Relaxed structures: Pnma Cd2GeAs4(001) on Pm-3m LaAlO3(100)

1 cell of Cd2GeAs4(001) on 4 of LaAlO3(100), with [100] along [010]; the film is strained by +4.4% and +1.8% in the plane and −2.3% along its normal. The learned potential PET-MAD placed the film on the substrate, for up to three pairs of terminations. DFT then relaxed up to 6 Å on each side of the interface, with the rest of the substrate held and the rest of the film rigid, and the same atoms of each slab alone.

The interface (20 Al, 32 As, 16 Cd, 8 Ge, 20 La and 60 O atoms), relaxed in r2SCAN+rVV10:
156
Lattice="7.5497 0 0 0 7.5497 0 0 0 57.6" pbc="T T F"
O 5.934 1.886 7.13
O 5.935 5.662 7.13
La 7.214 0.001 7.34
La 7.213 3.775 7.34
O 1.81 0 8.821
O 1.813 3.774 8.822
O 0.097 1.887 8.976
Al 5.506 1.888 8.973
O 0.097 5.66 8.975
Al 5.505 5.664 8.973
O 5.719 0 9.114
O 5.716 3.775 9.113
Al 1.943 1.887 9.159
O 3.734 1.888 9.215
Al 1.943 5.662 9.159
O 3.733 5.665 9.213
La 3.81 0.002 10.904
La 7.515 0.005 10.938
O 5.708 1.887 10.926
La 3.811 3.779 10.903
La 7.513 3.778 10.938
O 5.706 5.66 10.926
O 1.842 1.884 10.96
O 1.843 5.661 10.96
O 1.887 0 12.824
O 5.662 0 12.824
O 0 1.887 12.824
Al 1.887 1.887 12.824
O 3.775 1.887 12.824
Al 5.662 1.887 12.824
O 1.887 3.775 12.824
O 5.662 3.775 12.824
O 0 5.662 12.824
Al 1.887 5.662 12.824
O 3.775 5.662 12.824
Al 5.662 5.662 12.824
La 0 0 14.712
La 3.775 0 14.712
O 1.887 1.887 14.712
O 5.662 1.887 14.712
La 0 3.775 14.712
La 3.775 3.775 14.712
O 1.887 5.662 14.712
O 5.662 5.662 14.712
O 1.887 0 16.599
O 5.662 0 16.599
O 0 1.887 16.599
Al 1.887 1.887 16.599
O 3.775 1.887 16.599
Al 5.662 1.887 16.599
O 1.887 3.775 16.599
O 5.662 3.775 16.599
O 0 5.662 16.599
Al 1.887 5.662 16.599
O 3.775 5.662 16.599
Al 5.662 5.662 16.599
La 0 0 18.487
La 3.775 0 18.487
O 1.887 1.887 18.487
O 5.662 1.887 18.487
La 0 3.775 18.487
La 3.775 3.775 18.487
O 1.887 5.662 18.487
O 5.662 5.662 18.487
O 1.875 0 20.385
O 5.674 0 20.363
O 0.005 1.899 20.392
Al 1.882 1.887 20.379
O 3.77 1.878 20.354
Al 5.668 1.886 20.367
O 1.896 3.775 20.39
O 5.652 3.775 20.372
O 0.005 5.651 20.392
Al 1.882 5.663 20.379
O 3.769 5.672 20.354
Al 5.668 5.664 20.367
La 3.747 0 22.232
O 5.61 1.877 22.243
La 3.749 3.775 22.227
O 5.61 5.673 22.243
La 0.033 0 22.313
O 1.942 1.88 22.289
La 0.029 3.775 22.313
O 1.942 5.67 22.289
O 7.516 1.89 24.022
O 7.516 5.66 24.022
O 1.954 0.001 24.123
Al 5.722 1.883 24.05
O 1.962 3.775 24.094
Al 5.723 5.667 24.05
Al 1.755 1.894 24.225
O 5.575 3.775 24.245
Al 1.756 5.656 24.224
O 5.579 0 24.282
O 3.854 1.885 24.257
O 3.854 5.666 24.257
La 3.601 0 25.827
La 3.638 3.775 25.81
O 2.133 1.916 26.114
O 2.133 5.635 26.114
As 5.97 1.918 27.373
As 5.968 5.633 27.372
Cd 1.019 1.949 27.935
Cd 1.017 5.601 27.932
Ge 5.208 0.001 28.747
As 5.064 3.775 28.759
As 2.787 0 29.215
As 1.322 3.779 29.943
Ge 6.551 3.775 30.71
As 6.659 7.549 30.689
Cd 2.865 1.823 31.161
Cd 2.846 5.74 31.178
As 5.539 1.834 31.868
As 5.527 5.716 31.861
As 1.834 1.838 33.63
As 1.785 5.742 33.637
Cd 6.725 1.755 34.236
Cd 6.656 5.818 34.249
As 2.935 0.009 34.842
Ge 2.769 3.803 34.805
As 5.172 3.773 35.355
As 6.677 0.027 36.321
As 1.364 3.769 36.817
Ge 1.534 7.525 36.858
Cd 5.119 2.043 37.438
Cd 5.187 5.538 37.423
As 2.463 1.942 38.032
As 2.51 5.586 38.032
As 6.239 1.949 39.856
As 6.284 5.591 39.854
Cd 1.347 2.04 40.453
Cd 1.416 5.531 40.464
Ge 5.306 7.531 41.026
As 5.134 3.778 41.065
As 2.902 0.022 41.567
As 1.389 3.771 42.533
As 6.709 0.016 43.041
Ge 6.537 3.813 43.08
Cd 2.956 1.753 43.649
Cd 2.881 5.811 43.641
As 5.611 1.844 44.253
As 5.561 5.751 44.252
As 1.802 1.829 46.029
As 1.791 5.721 46.041
Cd 6.713 5.805 46.645
Cd 6.728 1.758 46.657
Ge 2.751 3.773 47.198
As 2.869 0 47.272
As 5.151 3.778 47.672
As 6.698 0.002 48.74
Ge 1.552 0 49.349
As 1.44 3.772 49.276
Cd 4.754 1.777 49.407
Cd 4.748 5.777 49.404
As 2.412 1.932 50.604
As 2.409 5.616 50.605

The strained slab of Pnma Cd2GeAs4(001) alone (32 As, 16 Cd and 8 Ge atoms), relaxed in r2SCAN+rVV10:
56
Lattice="7.5497 0 0 0 7.5497 0 0 0 38.4" pbc="T T F"
As 6.175 1.953 7.491
As 6.173 5.6 7.492
Ge 5.303 0.002 8.735
Cd 0.957 1.817 8.72
Cd 0.956 5.736 8.717
As 5.207 3.776 8.854
As 2.898 0.001 9.338
As 1.385 3.779 10.5
As 6.609 7.549 10.808
Ge 6.534 3.776 10.938
Cd 2.953 1.706 11.468
Cd 2.933 5.856 11.484
As 5.58 1.814 12.096
As 5.567 5.738 12.091
As 1.832 1.838 13.887
As 1.783 5.742 13.893
Cd 6.723 1.755 14.492
Cd 6.654 5.818 14.505
As 2.933 0.009 15.098
Ge 2.767 3.803 15.061
As 5.17 3.773 15.611
As 6.676 0.027 16.577
As 1.362 3.769 17.073
Ge 1.532 7.525 17.115
Cd 5.117 2.043 17.694
Cd 5.186 5.538 17.679
As 2.462 1.942 18.288
As 2.508 5.586 18.288
As 6.237 1.949 20.112
As 6.282 5.591 20.11
Cd 1.345 2.041 20.709
Cd 1.414 5.531 20.72
As 5.132 3.778 21.322
Ge 5.304 7.531 21.282
As 2.9 0.023 21.823
As 1.388 3.771 22.789
As 6.707 0.016 23.297
Ge 6.535 3.813 23.337
Cd 2.954 1.754 23.905
Cd 2.88 5.811 23.897
As 5.609 1.844 24.509
As 5.559 5.751 24.508
As 1.8 1.829 26.286
As 1.789 5.721 26.297
Cd 6.726 1.758 26.913
Cd 6.712 5.805 26.901
As 2.867 0 27.528
Ge 2.749 3.773 27.454
As 5.149 3.778 27.928
As 6.696 0.002 28.996
As 1.438 3.772 29.532
Ge 1.551 0 29.605
Cd 4.753 1.777 29.664
Cd 4.747 5.777 29.66
As 2.41 1.932 30.86
As 2.408 5.616 30.862

The interface (20 Al, 32 As, 16 Cd, 8 Ge, 20 La and 60 O atoms), relaxed in r2SCAN+rVV10:
156
Lattice="7.5497 0 0 0 7.5497 0 0 0 56" pbc="T T F"
Al 5.663 1.917 6.642
O 0.111 2.016 6.588
O 3.663 2.019 6.587
O 0.109 5.532 6.588
O 3.662 5.53 6.588
Al 5.663 5.633 6.642
O 5.662 7.549 6.6
Al 1.887 1.713 6.747
O 5.663 3.774 6.689
Al 1.886 5.838 6.748
O 1.888 0 6.878
La 3.849 0.001 8.469
La 7.475 0.002 8.468
O 5.661 1.831 8.484
O 1.887 2.134 8.492
La 3.841 3.777 8.463
La 7.483 3.776 8.463
O 1.887 5.41 8.491
O 5.661 5.715 8.485
O 5.661 3.774 10.342
O 1.886 7.548 10.257
Al 1.888 1.913 10.375
O 3.782 1.868 10.373
Al 5.662 1.879 10.393
O 7.543 1.874 10.373
Al 1.888 5.634 10.375
O 3.781 5.678 10.372
Al 5.662 5.668 10.393
O 7.543 5.672 10.372
O 5.666 7.549 10.402
O 1.892 3.774 10.508
La 0 0 12.255
La 3.775 0 12.255
O 1.887 1.887 12.255
O 5.662 1.887 12.255
La 0 3.775 12.255
La 3.775 3.775 12.255
O 1.887 5.662 12.255
O 5.662 5.662 12.255
O 1.887 0 14.142
O 5.662 0 14.142
O 0 1.887 14.142
Al 1.887 1.887 14.142
O 3.775 1.887 14.142
Al 5.662 1.887 14.142
O 1.887 3.775 14.142
O 5.662 3.775 14.142
O 0 5.662 14.142
Al 1.887 5.662 14.142
O 3.775 5.662 14.142
Al 5.662 5.662 14.142
La 0 0 16.03
La 3.775 0 16.03
O 1.887 1.887 16.03
O 5.662 1.887 16.03
La 0 3.775 16.03
La 3.775 3.775 16.03
O 1.887 5.662 16.03
O 5.662 5.662 16.03
O 1.887 0 17.917
O 5.662 0 17.917
O 0 1.887 17.917
Al 1.887 1.887 17.917
O 3.775 1.887 17.917
Al 5.662 1.887 17.917
O 1.887 3.775 17.917
O 5.662 3.775 17.917
O 0 5.662 17.917
Al 1.887 5.662 17.917
O 3.775 5.662 17.917
Al 5.662 5.662 17.917
La 0 0.002 19.805
O 1.864 1.864 19.812
O 5.686 1.865 19.811
La 0 3.766 19.796
La 3.775 3.775 19.806
O 1.969 5.689 19.815
O 5.582 5.689 19.815
La 3.775 7.542 19.795
O 0.001 5.604 21.546
O 1.934 3.778 21.64
O 5.617 3.778 21.64
O 3.775 1.779 21.657
Al 1.893 1.896 21.718
Al 5.658 1.896 21.718
O 0.001 1.951 21.734
Al 1.878 5.66 21.721
Al 5.674 5.66 21.72
O 1.807 7.549 21.754
O 5.745 7.549 21.752
O 3.776 5.77 21.866
La 0.001 3.791 23.485
La 3.777 0.108 23.561
O 1.937 1.933 23.607
O 5.613 1.932 23.606
La 3.777 3.792 23.641
O 1.648 5.587 23.604
O 5.904 5.588 23.602
La 0.002 7.513 23.558
O 3.787 4.196 25.744
As 1.961 7.367 26.331
As 5.619 7.368 26.329
Cd 2.183 4.802 27.107
Cd 5.392 4.803 27.105
Ge 0.015 0.826 27.459
As 3.791 0.975 27.514
As 0.013 3.281 27.772
As 3.792 4.836 29.321
As 0.013 7.076 29.536
Ge 3.789 7.243 29.631
Cd 1.658 3.324 30.071
Cd 5.929 3.341 30.088
As 1.807 0.685 30.739
As 5.772 0.696 30.732
As 1.855 4.391 32.532
As 5.759 4.44 32.538
Cd 1.772 7.05 33.137
Cd 5.835 7.119 33.15
As 0.025 3.289 33.743
Ge 3.819 3.456 33.706
As 3.79 1.053 34.256
As 0.044 7.097 35.222
As 3.786 4.86 35.718
Ge 7.542 4.69 35.76
Cd 5.555 1.037 36.324
Cd 2.06 1.106 36.339
As 5.603 3.714 36.933
As 1.959 3.761 36.933
As 1.966 7.535 38.757
As 5.608 7.49 38.755
Cd 5.548 4.809 39.365
Cd 2.057 4.877 39.354
Ge 7.548 0.918 39.927
As 3.795 1.091 39.966
As 0.039 3.323 40.468
As 3.788 4.835 41.434
As 0.033 7.065 41.942
Ge 3.83 7.237 41.981
Cd 1.77 3.269 42.55
Cd 5.828 3.343 42.542
As 1.861 0.613 43.154
As 5.768 0.663 43.153
As 1.846 4.423 44.931
As 5.738 4.434 44.942
Cd 5.822 7.061 45.546
Cd 1.775 7.046 45.558
Ge 3.79 3.473 46.099
As 0.017 3.356 46.173
As 3.795 1.073 46.573
As 0.018 7.076 47.641
Ge 0.016 4.672 48.25
As 3.789 4.785 48.177
Cd 1.794 1.47 48.308
Cd 5.794 1.476 48.305
As 1.949 3.813 49.505
As 5.633 3.815 49.507

The interface (20 Al, 32 As, 16 Cd, 8 Ge, 20 La and 60 O atoms), relaxed in r2SCAN+rVV10:
156
Lattice="7.5497 0 0 0 7.5497 0 0 0 57.6" pbc="T T F"
O 5.663 3.775 7.024
O 1.887 1.883 8.33
La 3.934 3.773 8.318
La 7.397 3.777 8.316
O 1.878 5.673 8.331
O 5.656 1.515 8.479
O 5.662 6.032 8.48
La 3.807 -0.001 8.598
La 7.521 7.549 8.598
O 5.663 3.773 10.11
O 1.889 0 10.296
O 0 1.873 10.311
Al 1.887 1.929 10.261
O 3.774 1.874 10.314
Al 5.662 1.863 10.34
Al 1.886 5.62 10.262
O 0 5.674 10.316
O 3.774 5.673 10.311
Al 5.662 5.685 10.34
O 1.887 3.775 10.396
O 5.662 7.548 10.602
La 0.033 0.003 12.234
La 3.739 0.002 12.233
O 1.886 1.855 12.21
O 5.664 2.01 12.212
La 0.015 3.777 12.203
La 3.756 3.777 12.201
O 5.661 5.537 12.211
O 1.888 5.694 12.21
O 1.887 0 14.099
O 5.662 0 14.099
O 0 1.887 14.099
Al 1.887 1.887 14.099
O 3.775 1.887 14.099
Al 5.662 1.887 14.099
O 1.887 3.775 14.099
O 5.662 3.775 14.099
O 0 5.662 14.099
Al 1.887 5.662 14.099
O 3.775 5.662 14.099
Al 5.662 5.662 14.099
La 0 0 15.986
La 3.775 0 15.986
O 1.887 1.887 15.986
O 5.662 1.887 15.986
La 0 3.775 15.986
La 3.775 3.775 15.986
O 1.887 5.662 15.986
O 5.662 5.662 15.986
O 1.887 0 17.873
O 5.662 0 17.873
O 0 1.887 17.873
Al 1.887 1.887 17.873
O 3.775 1.887 17.873
Al 5.662 1.887 17.873
O 1.887 3.775 17.873
O 5.662 3.775 17.873
O 0 5.662 17.873
Al 1.887 5.662 17.873
O 3.775 5.662 17.873
Al 5.662 5.662 17.873
La 0 0 19.761
La 3.775 0 19.761
O 1.887 1.887 19.761
O 5.662 1.887 19.761
La 0 3.775 19.761
La 3.775 3.775 19.761
O 1.887 5.662 19.761
O 5.662 5.662 19.761
O 1.882 0.002 21.548
O 0.001 1.885 21.642
Al 1.886 1.854 21.638
Al 5.663 1.902 21.647
O 5.658 3.776 21.57
O 0.002 5.663 21.649
Al 1.889 5.699 21.635
O 3.774 5.672 21.642
O 3.773 1.875 21.653
O 1.891 3.775 21.744
Al 5.662 5.651 21.65
O 5.669 0.002 21.764
O 1.875 1.681 23.537
La 0.033 3.771 23.516
La 3.745 3.773 23.518
O 1.893 5.885 23.529
La 0.035 0.017 23.595
La 3.736 0.018 23.602
O 5.672 2.047 23.554
O 5.657 5.51 23.565
O 1.888 3.817 25.038
Al 5.66 1.744 25.342
O 3.809 1.938 25.281
O 7.511 1.941 25.312
Al 1.887 5.609 25.338
Al 1.889 1.99 25.385
O 3.875 5.495 25.446
O 7.46 5.508 25.419
Al 5.665 5.801 25.352
O 5.659 7.543 25.466
O 1.923 7.447 25.712
As 5.604 3.123 27.432
As 1.875 2.641 27.822
Cd 2.083 7.54 27.97
Cd 5.758 0.496 28.203
Ge 7.53 3.826 28.711
As 3.693 3.937 28.73
As 0.029 6.224 29.148
As 3.843 0.115 30.093
Ge 3.78 2.523 30.731
As 7.464 2.45 30.713
Cd 1.785 6.191 31.251
Cd 5.806 6.21 31.278
As 1.805 3.506 31.873
As 5.679 3.568 31.948
As 1.869 7.278 33.7
As 5.773 7.327 33.707
Cd 1.786 2.387 34.306
Cd 5.849 2.456 34.319
As 0.04 6.176 34.912
Ge 3.833 6.343 34.875
As 3.804 3.94 35.425
As 0.058 2.434 36.391
Ge 0.006 0.028 36.928
As 3.8 0.198 36.887
Cd 5.569 3.924 37.493
Cd 2.074 3.993 37.508
As 1.973 6.648 38.102
As 5.617 6.601 38.102
As 5.622 2.828 39.924
As 1.98 2.873 39.926
Cd 5.561 0.146 40.534
Cd 2.071 0.214 40.523
Ge 0.012 3.806 41.096
As 3.808 3.978 41.135
As 0.053 6.21 41.637
As 3.802 0.172 42.603
As 0.047 2.403 43.111
Ge 3.844 2.575 43.151
Cd 1.784 6.156 43.719
Cd 5.842 6.23 43.711
As 1.875 3.501 44.323
As 5.782 3.55 44.322
As 1.86 7.31 46.1
As 5.752 7.321 46.111
Cd 1.789 2.384 46.727
Cd 5.836 2.398 46.715
As 0.03 6.243 47.342
Ge 3.804 6.361 47.268
As 3.809 3.96 47.742
As 0.033 2.414 48.81
As 3.803 0.122 49.346
Ge 0.03 0.009 49.419
Cd 1.808 4.357 49.477
Cd 5.808 4.363 49.474
As 1.963 6.7 50.674
As 5.647 6.702 50.676
